Relaxed point defects in Si5PdS12K2 (P4/nbm)

Each is one defect in a periodic cell, named by the atoms that it adds and removes. Nearby atoms may have rearranged, and its site needn't be the most stable one. Unless it was free, the lattice is the bulk crystal's, which may come from another functional.

P in place of one S atom (K16PPd8S95Si40, charge -1), relaxed in r2SCAN:
160
Lattice="7.9085 7.9085 0 -7.9085 7.9085 0 0 0 34.7812" pbc="T T T"
Si -3.951 7.91 0.027
Si 0.003 11.865 0.024
S -1.13 2.824 1.377
S 1.122 5.072 1.381
S -2.826 6.788 1.424
S 5.091 6.783 1.366
S -5.071 9.034 1.426
S 2.834 9.042 1.368
S -1.115 10.747 1.429
S 1.129 12.99 1.418
K 3.964 3.999 2.462
K 0.047 7.915 2.451
K 7.882 7.908 2.457
K 3.954 11.835 2.457
Pd -0.004 3.946 3.094
Pd -3.958 7.899 3.135
Pd 3.963 7.912 3.091
Pd 0.011 11.871 3.136
S -1.172 2.777 4.838
S 1.175 5.122 4.815
S 5.113 6.743 4.821
S 2.795 9.061 4.821
S -2.784 6.712 4.872
S -5.144 9.074 4.874
S -1.167 10.692 4.876
S 1.193 13.049 4.879
Si 0.007 3.957 6.079
Si -3.962 7.894 6.105
Si 0.012 11.87 6.116
Si 3.861 7.81 6.169
K 3.967 3.989 6.316
K 0.042 7.914 6.31
K 7.819 7.92 6.327
K 3.97 11.766 6.329
S 1.134 2.816 7.605
S -1.136 5.086 7.602
S -5.096 6.76 7.633
S -2.821 9.033 7.625
S 5.062 9.01 7.624
S 1.145 10.73 7.636
S -1.128 13.005 7.634
P 2.701 6.65 7.652
Si 0.02 3.974 8.993
Si 3.887 7.837 8.981
Si -3.956 7.9 9.009
Si 0.009 11.87 9.016
S -1.129 2.829 10.393
S 1.157 5.113 10.402
S -2.813 6.763 10.416
S -5.095 9.046 10.414
S -1.135 10.728 10.417
S 1.146 13.008 10.427
S 5.147 6.816 10.457
S 2.866 9.101 10.455
Si 0.012 3.968 11.779
Si -3.954 7.906 11.8
Si 4.008 7.962 11.804
Si 0.002 11.865 11.809
S 1.149 2.825 13.191
S -1.131 5.106 13.191
S -5.095 6.768 13.204
S 2.851 6.809 13.215
S -2.814 9.049 13.202
S 1.141 10.719 13.21
S -1.143 13.005 13.21
S 5.137 9.088 13.252
Si 0.006 3.962 14.575
Si -3.954 7.909 14.589
Si 3.98 7.935 14.6
Si 0 11.863 14.59
S -1.137 2.819 15.978
S 1.147 5.103 15.981
S -2.813 6.768 15.989
S 5.109 6.779 16.013
S -5.096 9.051 15.989
S 2.828 9.067 16.012
S -1.141 10.722 15.995
S 1.142 13.004 15.994
Si 0.004 3.96 17.363
Si -3.954 7.909 17.376
Si 3.962 7.917 17.389
Si 0.001 11.863 17.379
S 1.143 2.815 18.765
S -1.14 5.097 18.766
S -5.096 6.768 18.775
S 2.815 6.772 18.785
S -2.813 9.05 18.775
S 5.101 9.054 18.797
S 1.142 10.721 18.779
S -1.141 13.005 18.778
Si 0.001 3.955 20.155
Si -3.955 7.909 20.165
Si 3.955 7.91 20.174
Si 0 11.863 20.167
S -1.14 2.814 21.553
S 1.141 5.094 21.554
S -2.814 6.768 21.561
S 5.093 6.764 21.57
S -5.095 9.049 21.562
S 2.81 9.048 21.57
S -1.141 10.722 21.563
S 1.141 13.003 21.564
Si 0 3.954 22.948
Si -3.955 7.908 22.957
Si 3.952 7.906 22.961
Si 0 11.863 22.958
S 1.14 2.813 24.341
S -1.141 5.094 24.341
S 5.094 9.048 24.35
S -5.095 6.769 24.351
S 2.811 6.766 24.352
S -2.815 9.048 24.351
S 1.139 10.723 24.352
S -1.14 13.003 24.352
Si -0.001 3.954 25.744
Si -3.955 7.908 25.757
Si 3.953 7.907 25.751
Si -0.001 11.863 25.757
S -1.138 2.817 27.126
S 1.137 5.091 27.125
S -2.819 6.772 27.141
S 5.092 6.769 27.13
S -5.091 9.044 27.141
S 2.815 9.047 27.129
S -1.138 10.726 27.141
S 1.136 12.998 27.141
K 3.955 3.955 28.539
K 0 7.91 28.535
K 7.907 7.906 28.539
K 3.952 11.861 28.539
Si 0 3.955 28.656
Si -3.955 7.908 28.675
Si 3.953 7.907 28.657
Si -0.001 11.862 28.674
S 1.182 2.772 29.879
S -1.183 5.138 29.878
S -5.135 6.728 29.904
S 2.767 6.722 29.873
S -2.773 9.089 29.903
S 5.139 9.093 29.873
S 1.181 10.679 29.898
S -1.183 13.043 29.899
Pd -0.003 3.952 31.624
Pd 3.953 7.907 31.616
Pd -3.953 7.908 31.658
Pd -0.003 11.858 31.653
K 0.001 7.912 32.598
K -3.951 11.863 32.608
K 3.948 11.863 32.609
K 0.001 15.809 32.607
S 1.107 2.843 33.338
S -1.111 5.063 33.338
S 2.847 6.802 33.333
S 5.065 9.016 33.326
S -5.06 6.802 33.376
S -2.843 9.017 33.373
S 1.106 10.755 33.369
S -1.107 12.967 33.368
Si -0.004 3.95 34.769
Si 3.959 7.911 34.768
